Relaxed point defects in Nb2Be3Si (Fmmm)

Each is one defect in a periodic cell, named by the atoms that it adds and removes. Nearby atoms may have rearranged, and its site needn't be the most stable one. Unless it was free, the lattice is the bulk crystal's, which may come from another functional.

One Nb vacancy (Be30Nb19Si10), relaxed in r2SCAN:
59
Lattice="-6.59 3.5725 6.1936 -6.59 3.5725 -6.1936 -3.295 -7.145 -6.1936" pbc="T T T"
Be -9.794 -3.59 -10.391
Nb -11.451 -1.796 -9.296
Si -9.713 -3.531 -8.272
Be -6.658 -3.591 -8.193
Be -9.817 0.018 -8.193
Be -6.587 -5.319 -7.175
Be -6.678 -1.841 -7.171
Be -9.797 -1.731 -7.171
Nb -14.815 -0.049 -6.295
Nb -4.95 -3.562 -6.192
Nb -11.525 -0.01 -6.192
Nb -8.224 -3.624 -6.104
Nb -8.251 0.052 -6.104
Be -3.208 -5.413 -5.225
Be -6.547 -5.318 -5.173
Be -6.602 -1.845 -5.173
Be -9.873 -1.728 -5.173
Be -9.928 1.746 -5.173
Be -13.267 1.84 -5.225
Be -6.565 1.825 -5.205
Be -6.551 -3.581 -4.184
Be -9.924 0.008 -4.184
Si -3.139 -3.612 -4.127
Si -13.336 0.039 -4.127
Si -6.571 -0.007 -4.133
Si -9.885 3.573 -4.119
Nb -11.559 -1.768 -3.112
Nb -8.237 -1.786 -3.096
Nb -4.916 -1.805 -3.112
Nb -4.934 1.711 -3.099
Nb -11.614 1.796 -3.102
Nb -8.225 1.797 -3.086
Si -6.547 -3.588 -2.077
Si -9.928 0.015 -2.077
Si -13.352 3.531 -2.078
Be -6.57 0.002 -2.011
Si -3.295 0 -2.045
Be -9.885 3.573 -2.008
Be -9.878 -1.831 -1.031
Be -3.297 -1.826 -0.981
Be -6.597 -1.742 -1.031
Be -9.923 1.849 -1.012
Be -6.578 1.753 -1.021
Be -9.847 5.296 -1.012
Be -13.192 5.392 -1.021
Nb -8.25 0.049 -0.102
Nb -4.962 0.014 0.03
Nb -1.628 -0.014 0.03
Nb -11.545 3.593 -0.038
Nb -8.225 3.552 -0.038
Be -6.615 1.748 0.989
Be -9.896 1.827 0.997
Be -9.874 5.318 0.997
Be -6.681 0.018 1.997
Be -9.885 3.573 1.992
Si -6.609 3.58 2.06
Nb -4.955 1.776 3.107
Nb -8.245 1.861 3.095
Be -6.61 3.571 4.182

One interstitial O atom (Be30Nb20OSi10), relaxed in r2SCAN with the lattice free:
61
Lattice="6.5764 3.5944 -6.2225 6.5764 3.5944 6.2225 3.2888 -7.1897 6.2225" pbc="T T T"
Nb 8.213 1.808 -3.24
Nb 4.939 1.812 -3.111
Be 6.485 -0.047 -2.06
Be 9.94 3.664 -2.06
Be 6.601 1.758 -1.015
O 8.213 1.808 -1.015
Be 9.825 1.859 -1.015
Be 9.875 5.367 -1.012
Nb 8.211 -0.11 0.035
Nb 1.644 -0.014 0.003
Nb 4.942 0.028 -0.021
Nb 11.484 3.589 -0.021
Nb 8.215 3.727 0.035
Be 3.297 -1.838 0.986
Be 9.889 -1.845 0.997
Be 6.534 -1.747 0.997
Be 9.891 5.364 0.997
Be 13.129 5.455 0.986
Be 6.476 1.754 1.066
Be 9.949 1.863 1.066
Si 6.569 -3.584 2.049
Be 9.855 -3.585 1.981
Si 3.294 0.014 2.038
Be 6.566 -0.006 2.01
Be 9.86 3.623 2.01
Si 13.132 3.603 2.038
Si 9.869 -0.004 2.06
Nb 4.91 -1.789 3.112
Nb 8.197 -1.765 3.063
Nb 11.505 -1.799 3.114
Nb 4.925 1.821 3.107
Nb 8.213 1.808 3.096
Nb 11.501 1.795 3.107
Si 3.358 -3.657 4.108
Si 9.78 -3.511 4.108
Si 13.145 0.011 4.146
Be 6.569 -3.584 4.192
Si 6.563 0.016 4.151
Be 9.85 0.015 4.193
Si 9.862 3.6 4.151
Be 3.309 -5.458 5.216
Be 6.581 -5.331 5.199
Be 6.558 -1.836 5.199
Be 9.829 -1.709 5.216
Be 9.862 1.751 5.199
Be 13.127 1.844 5.21
Be 6.564 1.866 5.199
Nb 4.924 -3.574 6.208
Nb 8.214 -3.594 6.208
Nb 8.205 0.037 6.226
Nb 11.497 -0.025 6.203
Nb 14.794 0.047 6.203
Be 6.576 -5.328 7.213
Be 6.562 -1.84 7.213
Be 9.826 -1.728 7.22
Be 6.569 -3.584 8.23
Be 9.859 0.012 8.204
Si 9.845 -3.569 8.282
Nb 8.21 -1.774 9.336
Nb 11.517 -1.808 9.286
Be 9.864 -3.588 10.415

One interstitial H atom (Be36HNb24Si12), relaxed in r2SCAN with the lattice free:
73
Lattice="6.6006 -7.1433 0 6.598 3.5692 -6.195 13.196 7.1383 0" pbc="T T T"
H 11.549 -1.789 -5.221
Be 13.271 -1.84 -5.201
Be 16.496 -1.738 -5.201
Be 9.901 1.73 -5.203
Be 16.5 1.729 -5.202
Be 13.197 1.839 -5.204
Be 19.794 1.83 -5.202
Be 13.197 5.299 -5.202
Be 19.798 5.298 -5.201
Be 16.496 5.403 -5.202
Be 23.022 5.399 -5.201
Be 16.496 8.863 -5.204
Be 19.792 8.973 -5.203
Be 9.876 0.004 -4.188
Be 16.498 -0.004 -4.193
Be 6.621 3.56 -4.188
Be 13.197 3.569 -4.192
Be 19.796 3.564 -4.193
Be 16.496 7.134 -4.192
Si 13.225 0.013 -4.136
Si 23.068 3.547 -4.136
Si 9.899 3.567 -4.145
Si 16.498 3.567 -4.146
Si 13.195 7.136 -4.146
Si 19.794 7.136 -4.145
Nb 8.248 -1.788 -3.096
Nb 11.549 -1.789 -3.115
Nb 14.849 -1.791 -3.096
Nb 4.949 1.785 -3.106
Nb 8.248 1.782 -3.104
Nb 11.548 1.78 -3.106
Nb 14.85 1.785 -3.102
Nb 18.147 1.78 -3.102
Nb 21.444 1.775 -3.102
Nb 11.546 5.353 -3.104
Nb 14.846 5.351 -3.101
Nb 18.147 5.35 -3.104
Si 6.598 -3.573 -2.063
Si 3.303 -0.003 -2.064
Si 9.9 -0.002 -2.061
Si 16.499 -0.006 -2.063
Si 6.597 3.566 -2.061
Si 13.194 3.567 -2.064
Be 9.9 -3.575 -2.011
Be 6.597 -0.002 -2.016
Be 13.197 -0.004 -2.011
Be 9.9 3.567 -2.016
Be 16.5 3.568 -2.017
Be 13.193 7.135 -2.017
Be 6.629 -5.413 -1.015
Be 9.9 -5.309 -1.006
Be 9.902 -1.84 -1.007
Be 6.598 -1.735 -1.006
Be 13.195 -1.739 -1.007
Be 6.598 1.729 -1.005
Be 13.197 1.73 -1.006
Be 9.899 1.835 -1.005
Be 16.468 1.834 -1.015
Be 9.898 5.3 -1.006
Be 16.501 5.298 -1.006
Be 13.192 5.405 -1.006
Nb 4.947 -3.58 0
Nb 8.254 -3.568 -0.012
Nb 11.546 -3.574 -0.007
Nb 1.651 -0.011 -0.011
Nb 4.953 -0.002 -0.005
Nb 8.247 -0.002 -0.007
Nb 11.552 -0.004 -0.007
Nb 14.843 -0.01 -0.012
Nb 18.15 0.001 0
Nb 8.25 3.567 -0.007
Nb 11.544 3.567 -0.005
Nb 14.846 3.575 -0.011

One interstitial Cl atom (Be36ClNb24Si12), relaxed in r2SCAN with the lattice free:
73
Lattice="6.6203 -7.2134 0 6.6194 3.6059 -6.2353 13.2388 7.2118 0" pbc="T T T"
Nb 14.866 -0.019 -6.226
Nb 18.188 0.052 -6.201
Nb 11.573 3.65 -6.222
Nb 14.856 3.619 -6.234
Nb 18.18 3.561 -6.201
Nb 21.501 3.632 -6.226
Nb 14.891 7.207 -6.234
Nb 18.174 7.176 -6.222
Cl 8.254 1.807 -5.259
Be 13.188 -1.831 -5.227
Be 16.57 -1.704 -5.229
Be 10.356 1.771 -5.2
Be 16.497 1.753 -5.214
Be 13.175 1.857 -5.21
Be 19.87 1.86 -5.214
Be 19.797 5.317 -5.229
Be 13.231 5.377 -5.193
Be 16.516 5.45 -5.193
Be 23.179 5.444 -5.227
Be 16.572 8.969 -5.21
Be 19.391 9.055 -5.2
Be 13.135 -3.555 -4.178
Be 9.994 -0.044 -4.178
Be 16.517 0.018 -4.208
Si 19.863 0.018 -4.156
Be 13.214 3.616 -4.197
Si 16.504 3.595 -4.156
Be 19.85 3.595 -4.208
Be 16.533 7.21 -4.197
Si 9.909 -3.598 -4.147
Si 13.22 -0.001 -4.147
Si 9.992 3.688 -4.117
Si 19.755 7.138 -4.117
Nb 8.256 -1.786 -3.113
Nb 11.564 -1.8 -3.064
Nb 14.872 -1.813 -3.113
Nb 4.944 1.822 -3.074
Nb 11.564 1.793 -3.074
Nb 14.861 1.81 -3.079
Nb 18.184 1.806 -3.149
Nb 21.506 1.803 -3.079
Nb 14.873 5.413 -3.09
Nb 18.172 5.369 -3.116
Nb 11.574 5.457 -3.116
Nb 8.254 1.807 -2.852
Si 6.61 -3.589 -2.079
Si 3.308 0.013 -2.059
Si 16.519 -0.01 -2.079
Si 13.2 3.602 -2.059
Be 9.907 -3.578 -2.006
Si 13.201 -3.587 -2.029
Be 6.582 0.011 -1.981
Si 9.927 -0.012 -2.029
Be 13.222 -0.021 -2.006
Be 19.831 0.034 -2.02
Be 9.926 3.604 -1.981
Be 16.537 3.579 -2.02
Be 9.968 -5.314 -1.01
Be 3.383 -1.864 -1.037
Be 9.892 -1.853 -0.981
Be 6.59 -1.75 -0.993
Be 13.237 -1.746 -0.981
Be 13.16 1.715 -1.01
Be 6.568 1.771 -0.962
Be 9.94 1.843 -0.962
Be 16.593 1.819 -1.024
Be 19.775 1.794 -1.024
Be 9.918 5.364 -0.993
Be 13.125 5.479 -1.037
Nb 1.637 0.301 -0.104
Nb 14.872 3.314 -0.104
Nb 4.953 -3.627 -0.014
Nb 18.175 0.028 -0.014

One interstitial F atom (Be36FNb24Si12), relaxed in r2SCAN with the lattice free:
73
Lattice="6.5817 -7.1854 0 6.5849 3.5955 -6.2262 13.1698 7.191 0" pbc="T T T"
Nb 14.8 3.418 -6.158
Nb 8.232 3.59 -6.222
Nb 21.387 7.215 -6.222
Nb 14.819 7.387 -6.158
Be 13.179 -1.839 -5.244
Be 16.457 -1.731 -5.234
Be 16.486 1.742 -5.218
Be 9.894 1.753 -5.247
Be 13.124 1.832 -5.224
Be 19.715 1.877 -5.218
Be 13.08 5.344 -5.165
Be 19.743 5.35 -5.234
Be 16.539 5.461 -5.165
Be 23.021 5.458 -5.244
Be 16.494 8.972 -5.224
Be 19.724 9.051 -5.247
Be 13.148 -3.58 -4.247
Be 9.882 0.008 -4.247
Si 13.163 -0.005 -4.174
Be 16.461 0.005 -4.209
Si 19.735 0.029 -4.156
Si 9.892 3.608 -4.184
Be 13.153 3.58 -4.211
Si 16.465 3.59 -4.156
Be 19.739 3.614 -4.209
Si 23.037 3.624 -4.174
Be 16.465 7.224 -4.211
Si 19.727 7.196 -4.184
Nb 8.224 1.807 -3.313
Nb 11.515 -1.786 -3.159
Nb 8.219 -1.777 -3.119
Nb 14.811 -1.795 -3.119
Nb 4.945 1.815 -3.117
Nb 11.504 1.798 -3.117
Nb 14.797 1.815 -3.147
Nb 18.1 1.809 -3.086
Nb 21.403 1.804 -3.147
Nb 11.518 5.424 -3.108
Nb 14.809 5.402 -3.134
Nb 18.1 5.381 -3.108
Si 6.593 -3.596 -2.075
Si 13.118 -3.525 -2.109
Be 6.51 -0.051 -2.053
Si 9.912 -0.047 -2.109
Si 16.438 0.024 -2.075
Si 13.163 3.611 -2.077
Be 9.939 3.664 -2.053
Si 16.455 7.193 -2.077
Be 9.874 -3.589 -2.035
Be 13.156 0.017 -2.035
Be 19.758 0.02 -2.026
Be 16.442 3.599 -2.026
Be 6.605 -5.435 -1.018
Be 9.886 -5.331 -1.019
Be 9.894 -1.863 -1.003
Be 6.556 -1.767 -1.005
Be 13.136 -1.709 -1.003
Be 6.396 1.752 -1.014
F 8.224 1.807 -1.002
Be 13.144 1.759 -1.019
Be 10.053 1.861 -1.014
Be 16.425 1.863 -1.018
Be 16.456 5.341 -1.027
Be 9.892 5.38 -1.005
Be 13.162 5.463 -1.027
Nb 4.928 -3.618 -0.028
Nb 8.235 -3.561 -0.009
Nb 11.526 -3.602 -0.003
Nb 4.944 0.001 -0.021
Nb 11.504 0.03 -0.003
Nb 14.795 -0.011 -0.009
Nb 18.102 0.046 -0.028
Nb 11.504 3.612 -0.021

One interstitial He atom (Be36HeNb24Si12), relaxed in r2SCAN with the lattice free:
73
Lattice="6.6045 -7.1645 0 6.6073 3.5848 -6.2002 13.2146 7.1696 0" pbc="T T T"
Nb 18.148 -0.139 -6.199
Nb 18.172 3.712 -6.199
Be 13.197 -1.855 -5.217
Be 16.491 -1.766 -5.213
Be 9.905 1.727 -5.216
Be 16.324 1.727 -5.176
Be 13.214 1.834 -5.212
Be 20.005 1.846 -5.174
Be 13.214 5.308 -5.211
Be 19.829 5.339 -5.213
Be 16.501 5.429 -5.211
Be 23.123 5.428 -5.217
Be 16.5 8.903 -5.212
Be 19.81 9.01 -5.216
Be 9.901 -0.006 -4.205
Si 13.206 -0.01 -4.154
Be 16.516 -0.016 -4.211
Be 6.599 3.574 -4.206
Si 9.907 3.562 -4.159
Be 13.206 3.573 -4.201
Si 16.512 3.581 -4.155
Be 19.804 3.59 -4.211
Si 23.114 3.583 -4.154
Si 13.203 7.156 -4.155
Be 16.51 7.164 -4.201
Si 19.809 7.175 -4.159
Nb 11.553 -1.798 -3.15
Nb 8.24 -1.793 -3.139
Nb 14.866 -1.804 -3.142
Nb 4.944 1.783 -3.116
Nb 8.25 1.784 -3.116
Nb 11.556 1.785 -3.116
Nb 14.849 1.79 -3.095
Nb 18.16 1.786 -3.121
Nb 21.471 1.783 -3.093
Nb 11.552 5.37 -3.121
Nb 14.858 5.369 -3.108
Nb 18.164 5.368 -3.121
Si 13.188 -3.589 -2.072
Si 9.918 -0.008 -2.072
Si 16.51 -0.001 -2.078
Si 13.2 3.588 -2.072
Si 19.81 3.574 -2.078
Si 16.516 7.149 -2.072
Be 9.92 -3.596 -2.016
Be 6.597 -0.01 -2.029
Be 13.185 0 -2.016
Be 9.904 3.577 -2.029
Be 16.511 3.58 -2.026
Be 13.204 7.158 -2.025
Be 9.65 -1.857 -1.051
Be 13.467 -1.739 -1.053
Be 9.887 -5.35 -1.015
Be 6.612 -1.751 -1.02
Be 6.603 1.725 -1.016
Be 19.8 1.729 -1.019
Be 9.898 1.842 -1.016
Be 13.218 1.753 -1.015
Be 16.52 1.844 -1.02
Be 9.888 5.319 -1.02
Be 16.515 5.313 -1.016
Be 13.2 5.424 -1.016
He 11.567 -1.799 -0.186
Nb 4.947 -3.584 -0.013
Nb 8.24 -3.625 -0.014
Nb 1.638 -0.017 -0.018
Nb 4.953 -0.019 -0.015
Nb 8.245 0.007 -0.014
Nb 14.866 0.031 -0.014
Nb 18.158 -0.013 -0.013
Nb 8.256 3.559 -0.014
Nb 11.548 3.587 -0.015
Nb 14.863 3.585 -0.018
